Relaxed structures: Fd-3m Ge(111) on Pnma BaCu2Se2(101)

4 cells of Ge(111) on 1 of BaCu2Se2(101), with [10-1] along [010]; the film is strained by +4.4% and +3.6% in the plane and −1.8% along its normal. The learned potential PET-MAD placed the film on the substrate, for up to three pairs of terminations. DFT then relaxed up to 6 Å on each side of the interface, with the rest of the substrate held and the rest of the film rigid, and the same atoms of each slab alone.

The interface (Ba16Cu32Ge56H4Se32), relaxed in r2SCAN+rVV10:
140
Lattice="4.1754 0 0 0 14.3544 0 0 0 64.8" pbc="T T F"
Se 1.056 13.935 6.823
Se 3.129 6.117 7.135
Cu 3.143 0.477 7.525
Ba 1.041 3.623 7.686
Cu 1.04 6.743 8.348
Cu 3.129 8.216 8.25
Ba 3.129 11.834 8.692
Cu 1.048 0.374 9.13
Se 1.045 9.258 9.068
Se 3.131 1.86 9.543
Se 1.043 5.265 10.378
Cu 3.131 4.032 10.614
Se 1.043 13.001 10.87
Ba 3.129 7.47 11.328
Cu 1.044 10.412 11.267
Cu 3.131 12.97 12.133
Ba 1.044 1.601 12.189
Se 3.131 10.409 12.588
Cu 1.044 5.1 12.917
Se 3.131 3.861 13.145
Se 1.044 7.348 13.933
Se 3.131 14.252 14.241
Cu 3.131 8.717 14.431
Ba 1.044 11.634 14.715
Cu 3.131 2.238 15.049
Cu 1.044 0.56 15.539
Ba 3.131 5.519 15.873
Cu 1.044 8.435 16.157
Se 1.044 2.9 16.347
Se 3.131 9.804 16.655
Se 1.044 13.291 17.443
Cu 3.131 12.053 17.671
Se 1.044 6.743 18
Ba 3.131 1.198 18.399
Cu 1.044 4.182 18.455
Cu 3.131 6.669 19.257
Ba 1.044 9.654 19.312
Se 3.131 4.108 19.711
Cu 1.044 13.153 20.041
Se 3.131 11.915 20.268
Se 1.044 1.047 21.056
Se 3.131 7.951 21.365
Cu 3.131 2.416 21.555
Ba 1.044 5.332 21.839
Cu 3.131 10.291 22.172
Cu 1.044 8.613 22.663
Ba 3.131 13.572 22.997
Cu 1.044 2.134 23.28
Se 1.044 10.953 23.47
Se 3.131 3.503 23.779
Se 1.044 6.99 24.567
Cu 3.131 5.751 24.794
Se 1.044 0.442 25.124
Ba 3.131 9.251 25.523
Cu 1.044 12.235 25.578
Cu 3.131 0.368 26.381
Ba 1.044 3.352 26.436
Se 3.131 12.161 26.835
Cu 1.044 6.851 27.165
Se 3.131 5.613 27.392
Se 1.044 9.1 28.18
Se 3.131 1.65 28.488
Cu 3.131 10.469 28.679
Ba 1.044 13.385 28.962
Cu 3.139 3.978 29.36
Cu 1.054 2.364 29.807
Ba 3.046 7.255 30.131
Cu 1.088 10.198 30.356
Se 1.046 4.634 30.747
Se 3.159 11.563 30.893
Se 1.082 0.723 31.691
Cu 3.164 13.843 31.71
Se 0.875 8.493 32.114
Ba 3.178 2.943 32.881
Cu 1.003 6.023 32.855
Ba 1.102 11.285 33.518
Se 3.128 5.933 34.105
Cu 1.168 0.646 34.196
Cu 1.952 8.069 34.162
Se 3.252 13.604 34.327
Ge 1.272 1.983 36.14
Ge 1.464 9.106 36.207
Ge 3.357 5.57 36.547
Ge 3.383 12.816 36.699
Ge 3.374 3.103 37.091
Ge 3.509 10.284 37.115
Ge 1.291 6.822 37.24
Ge 1.293 14.078 37.335
Ge 3.396 3.213 39.591
Ge 3.469 10.404 39.608
Ge 1.312 6.798 39.69
Ge 1.317 14.002 39.761
Ge 1.313 4.398 40.416
Ge 3.409 8.013 40.432
Ge 1.367 11.585 40.427
Ge 3.405 0.854 40.46
Ge 3.417 0.839 42.895
Ge 1.33 4.428 42.895
Ge 3.417 8.016 42.895
Ge 1.33 11.605 42.895
Ge 1.33 2.032 43.651
Ge 3.418 5.62 43.651
Ge 1.33 9.209 43.651
Ge 3.418 12.797 43.651
Ge 1.33 2.035 46.103
Ge 3.417 5.624 46.103
Ge 1.33 9.213 46.103
Ge 3.417 12.801 46.103
Ge 3.418 3.228 46.859
Ge 1.33 6.816 46.859
Ge 3.418 10.405 46.859
Ge 1.33 13.994 46.859
Ge 3.417 3.232 49.311
Ge 1.33 6.82 49.311
Ge 3.417 10.409 49.311
Ge 1.33 13.997 49.311
Ge 3.418 0.836 50.067
Ge 1.33 4.424 50.067
Ge 3.418 8.013 50.067
Ge 1.33 11.601 50.067
Ge 3.418 0.837 52.521
Ge 1.331 4.426 52.521
Ge 3.418 8.014 52.521
Ge 1.331 11.603 52.521
Ge 1.331 2.028 53.283
Ge 3.419 5.617 53.283
Ge 1.331 9.205 53.283
Ge 3.419 12.794 53.283
Ge 1.326 2.03 55.735
Ge 3.413 5.619 55.735
Ge 1.326 9.208 55.735
Ge 3.413 12.796 55.735
Ge 3.413 3.221 56.451
Ge 1.326 6.81 56.451
Ge 3.413 10.399 56.451
Ge 1.326 13.987 56.451
H 3.41 3.22 57.996
H 1.322 6.808 57.996
H 3.41 10.397 57.996
H 1.322 13.986 57.996

The strained slab of Fd-3m Ge(111) alone (Ge56H4), relaxed in r2SCAN+rVV10:
60
Lattice="4.1754 0 0 0 14.3544 0 0 0 35.84" pbc="T T F"
Ge 1.331 1.88 6.909
Ge 1.331 9.057 6.909
Ge 3.418 5.346 7.862
Ge 3.418 12.523 7.862
Ge 3.418 2.884 7.995
Ge 3.418 10.061 7.995
Ge 1.331 6.757 8.077
Ge 1.331 13.934 8.077
Ge 3.42 3.285 10.502
Ge 3.42 10.462 10.502
Ge 1.332 6.82 10.579
Ge 1.332 13.997 10.579
Ge 3.419 0.869 11.314
Ge 1.332 4.433 11.334
Ge 3.419 8.046 11.314
Ge 1.332 11.61 11.334
Ge 3.42 0.83 13.791
Ge 1.332 4.419 13.791
Ge 3.42 8.008 13.791
Ge 1.332 11.596 13.791
Ge 1.332 2.023 14.547
Ge 3.42 5.611 14.547
Ge 1.332 9.2 14.547
Ge 3.42 12.789 14.547
Ge 1.332 2.026 16.999
Ge 3.42 5.615 16.999
Ge 1.332 9.204 16.999
Ge 3.42 12.792 16.999
Ge 3.42 3.219 17.755
Ge 1.332 6.808 17.755
Ge 3.42 10.396 17.755
Ge 1.332 13.985 17.755
Ge 3.42 3.223 20.207
Ge 1.332 6.811 20.207
Ge 3.42 10.4 20.207
Ge 1.332 13.989 20.207
Ge 3.42 0.827 20.963
Ge 1.332 4.415 20.963
Ge 3.42 8.004 20.963
Ge 1.332 11.592 20.963
Ge 3.421 0.828 23.417
Ge 1.333 4.417 23.417
Ge 3.421 8.005 23.417
Ge 1.333 11.594 23.417
Ge 1.333 2.019 24.179
Ge 3.421 5.608 24.179
Ge 1.333 9.196 24.179
Ge 3.421 12.785 24.179
Ge 1.328 2.022 26.631
Ge 3.416 5.61 26.631
Ge 1.328 9.199 26.631
Ge 3.416 12.787 26.631
Ge 3.416 3.212 27.347
Ge 1.328 6.801 27.347
Ge 3.416 10.39 27.347
Ge 1.328 13.978 27.347
H 3.412 3.211 28.892
H 1.325 6.799 28.892
H 3.412 10.388 28.892
H 1.325 13.977 28.892

The interface (Ba16Cu32Ge56H4Se32), relaxed in r2SCAN+rVV10:
140
Lattice="4.1754 0 0 0 14.3544 0 0 0 64.8" pbc="T T F"
Se 1.04 11.681 6.809
Se 1.054 5.332 7.143
Cu 3.125 10.805 7.551
Ba 3.13 13.867 8
Cu 1.041 3.328 8.298
Cu 3.14 5.089 8.344
Ba 1.041 7.904 8.876
Se 3.129 2.401 9.144
Cu 1.042 11.436 9.37
Se 3.131 10.132 9.842
Se 1.045 13.659 10.549
Se 3.131 6.225 10.795
Cu 3.135 0.751 11.024
Ba 1.043 3.608 11.39
Cu 3.13 8.49 11.763
Cu 1.044 6.862 12.168
Ba 3.131 11.82 12.501
Cu 1.044 0.382 12.785
Se 1.044 9.201 12.975
Se 3.131 1.751 13.284
Se 1.044 5.238 14.072
Cu 3.131 4 14.299
Se 1.044 13.045 14.629
Ba 3.131 7.499 15.028
Cu 1.044 10.483 15.083
Ba 1.044 1.601 15.941
Cu 3.131 12.97 15.885
Se 3.131 10.409 16.34
Cu 1.044 5.1 16.669
Se 3.131 3.861 16.897
Se 1.044 7.348 17.685
Se 3.131 14.252 17.993
Cu 3.131 8.717 18.184
Ba 1.044 11.634 18.467
Cu 3.131 2.238 18.801
Cu 1.044 0.56 19.291
Ba 3.131 5.519 19.625
Cu 1.044 8.435 19.909
Se 1.044 2.9 20.099
Se 3.131 9.804 20.407
Se 1.044 13.291 21.195
Cu 3.131 12.053 21.423
Se 1.044 6.743 21.752
Ba 3.131 1.198 22.151
Cu 1.044 4.182 22.207
Cu 3.131 6.669 23.009
Ba 1.044 9.654 23.064
Se 3.131 4.108 23.463
Cu 1.044 13.153 23.793
Se 3.131 11.915 24.02
Se 1.044 1.047 24.808
Se 3.131 7.951 25.117
Cu 3.131 2.416 25.307
Ba 1.044 5.332 25.591
Cu 3.131 10.291 25.924
Cu 1.044 8.613 26.415
Ba 3.131 13.572 26.749
Cu 1.044 2.134 27.032
Se 1.044 10.953 27.222
Se 3.131 3.503 27.531
Se 1.044 6.99 28.319
Cu 3.131 5.751 28.546
Se 1.044 0.442 28.876
Ba 3.131 9.251 29.275
Cu 1.044 12.235 29.33
Cu 3.138 0.429 30.158
Ba 1.048 3.339 30.211
Se 3.116 12.191 30.588
Cu 1.095 6.864 30.916
Se 3.191 5.646 31.123
Se 1.066 9.07 31.943
Cu 3.18 10.367 32.244
Se 3.075 1.65 32.296
Ba 0.943 13.525 32.752
Cu 3.144 3.983 32.904
Cu 0.679 2.344 33.903
Ba 3.087 7.317 33.875
Se 1.283 4.674 34.236
Cu 0.787 10.09 34.262
Se 2.908 11.592 34.34
Ge 0.621 1.431 36.109
Ge 0.687 8.781 36.328
Ge 2.367 4.884 36.561
Ge 2.754 12.094 36.751
Ge 2.676 2.454 37.173
Ge 0.393 6.305 37.167
Ge 0.645 13.462 37.179
Ge 2.758 9.699 37.412
Ge 2.651 2.635 39.643
Ge 0.459 6.239 39.664
Ge 0.594 13.427 39.668
Ge 2.671 9.791 39.82
Ge 0.549 3.83 40.439
Ge 2.671 0.258 40.467
Ge 2.574 7.401 40.492
Ge 0.583 11.031 40.486
Ge 2.64 0.253 42.932
Ge 0.552 3.841 42.932
Ge 2.64 7.43 42.932
Ge 0.552 11.018 42.932
Ge 0.552 1.445 43.688
Ge 2.64 5.034 43.688
Ge 0.552 8.622 43.688
Ge 2.64 12.211 43.688
Ge 0.552 1.449 46.14
Ge 2.64 5.038 46.14
Ge 0.552 8.626 46.14
Ge 2.64 12.215 46.14
Ge 2.64 2.641 46.896
Ge 0.552 6.23 46.896
Ge 2.64 9.819 46.896
Ge 0.552 13.407 46.896
Ge 2.64 2.645 49.348
Ge 0.552 6.234 49.348
Ge 2.64 9.822 49.348
Ge 0.552 13.411 49.348
Ge 2.64 0.249 50.104
Ge 0.552 3.838 50.104
Ge 2.64 7.426 50.104
Ge 0.552 11.015 50.104
Ge 2.641 0.25 52.558
Ge 0.553 3.839 52.558
Ge 2.641 7.428 52.558
Ge 0.553 11.016 52.558
Ge 0.553 1.441 53.32
Ge 2.641 5.03 53.32
Ge 0.553 8.619 53.32
Ge 2.641 12.207 53.32
Ge 0.548 1.444 55.772
Ge 2.636 5.032 55.772
Ge 0.548 8.621 55.772
Ge 2.636 12.21 55.772
Ge 2.636 2.635 56.488
Ge 0.548 6.223 56.488
Ge 2.636 9.812 56.488
Ge 0.548 13.401 56.488
H 2.632 2.633 58.033
H 0.545 6.222 58.033
H 2.632 9.811 58.033
H 0.545 13.399 58.033

The interface (Ba16Cu32Ge56H4Se32), relaxed in r2SCAN+rVV10:
140
Lattice="4.1754 0 0 0 14.3544 0 0 0 67.2" pbc="T T F"
Se 1.048 4.596 7.482
Cu 3.134 5.086 8.344
Ba 1.041 7.758 8.456
Se 3.13 10.173 9.088
Cu 1.043 11.342 9.316
Se 1.047 13.693 9.951
Se 3.133 6.285 10.496
Cu 3.135 0.284 10.671
Ba 1.044 3.599 10.68
Cu 3.128 8.693 11.112
Cu 1.044 6.883 11.719
Ba 3.13 11.788 12.012
Cu 1.043 0.345 12.255
Se 1.043 9.238 12.436
Se 3.132 1.825 12.588
Se 1.044 5.238 13.522
Cu 3.131 4 13.749
Se 1.044 13.045 14.079
Ba 3.131 7.499 14.477
Cu 1.044 10.483 14.533
Cu 3.131 12.97 15.335
Ba 1.044 1.601 15.391
Se 3.131 10.409 15.79
Cu 1.044 5.1 16.119
Se 3.131 3.861 16.346
Se 1.044 7.348 17.134
Se 3.131 14.252 17.443
Cu 3.131 8.717 17.633
Ba 1.044 11.634 17.917
Cu 3.131 2.238 18.251
Cu 1.044 0.56 18.741
Ba 3.131 5.519 19.075
Cu 1.044 8.435 19.358
Se 1.044 2.9 19.549
Se 3.131 9.804 19.857
Se 1.044 13.291 20.645
Cu 3.131 12.053 20.872
Se 1.044 6.743 21.202
Ba 3.131 1.198 21.601
Cu 1.044 4.182 21.656
Cu 3.131 6.669 22.459
Ba 1.044 9.654 22.514
Se 3.131 4.108 22.913
Cu 1.044 13.153 23.243
Se 3.131 11.915 23.47
Se 1.044 1.047 24.258
Se 3.131 7.951 24.567
Cu 3.131 2.416 24.757
Ba 1.044 5.332 25.04
Cu 3.131 10.291 25.374
Cu 1.044 8.613 25.864
Ba 3.131 13.572 26.198
Cu 1.044 2.134 26.482
Se 1.044 10.953 26.672
Se 3.131 3.503 26.981
Se 1.044 6.99 27.769
Cu 3.131 5.751 27.996
Se 1.044 0.442 28.326
Ba 3.131 9.251 28.724
Cu 1.044 12.235 28.78
Cu 3.131 0.368 29.582
Ba 1.044 3.352 29.638
Se 3.131 12.161 30.037
Cu 1.044 6.851 30.366
Se 3.131 5.613 30.594
Se 1.044 9.072 31.407
Se 3.133 1.608 31.683
Cu 3.132 10.565 31.915
Ba 1.044 13.349 32.191
Cu 3.132 3.97 32.486
Cu 1.047 2.244 32.955
Ba 3.13 7.361 33.224
Cu 1.044 10.477 33.509
Se 1.045 4.585 33.714
Se 3.132 11.335 34.25
Se 1.047 0.575 34.875
Cu 3.135 14.02 35.59
Ba 3.135 2.904 35.75
Cu 1.049 5.344 36.148
Se 3.137 6.595 36.198
Ge 3.136 0.087 38.001
Ge 1.049 10.896 38.105
Ge 1.049 3.862 38.178
Ge 3.136 7.213 38.516
Ge 1.049 1.326 38.822
Ge 3.136 12.074 38.87
Ge 1.049 8.539 39.001
Ge 3.136 4.812 39.211
Ge 1.049 1.205 41.344
Ge 3.137 11.95 41.396
Ge 1.049 8.385 41.471
Ge 3.137 4.75 41.608
Ge 3.137 2.346 42.218
Ge 3.137 9.574 42.223
Ge 1.049 13.169 42.171
Ge 1.049 5.983 42.258
Ge 3.137 2.366 44.687
Ge 1.05 5.955 44.687
Ge 3.137 9.543 44.687
Ge 1.05 13.132 44.687
Ge 1.05 3.559 45.442
Ge 3.138 7.147 45.442
Ge 1.05 10.736 45.442
Ge 3.138 14.325 45.442
Ge 1.05 3.562 47.895
Ge 3.137 7.151 47.895
Ge 1.05 10.739 47.895
Ge 3.137 14.328 47.895
Ge 1.05 1.166 48.65
Ge 3.138 4.755 48.65
Ge 1.05 8.343 48.65
Ge 3.138 11.932 48.65
Ge 1.05 1.17 51.102
Ge 3.137 4.759 51.102
Ge 1.05 8.347 51.102
Ge 3.137 11.936 51.102
Ge 3.138 2.362 51.858
Ge 1.05 5.951 51.858
Ge 3.138 9.54 51.858
Ge 1.05 13.128 51.858
Ge 3.139 2.364 54.312
Ge 1.051 5.953 54.312
Ge 3.139 9.541 54.312
Ge 1.051 13.13 54.312
Ge 1.051 3.555 55.074
Ge 3.139 7.144 55.074
Ge 1.051 10.732 55.074
Ge 3.139 14.321 55.074
Ge 1.046 3.557 57.527
Ge 3.133 7.146 57.527
Ge 1.046 10.735 57.527
Ge 3.133 14.323 57.527
Ge 1.046 1.16 58.243
Ge 3.134 4.748 58.243
Ge 1.046 8.337 58.243
Ge 3.134 11.925 58.243
H 1.042 1.158 59.788
H 3.13 4.747 59.788
H 1.042 8.335 59.788
H 3.13 11.924 59.788
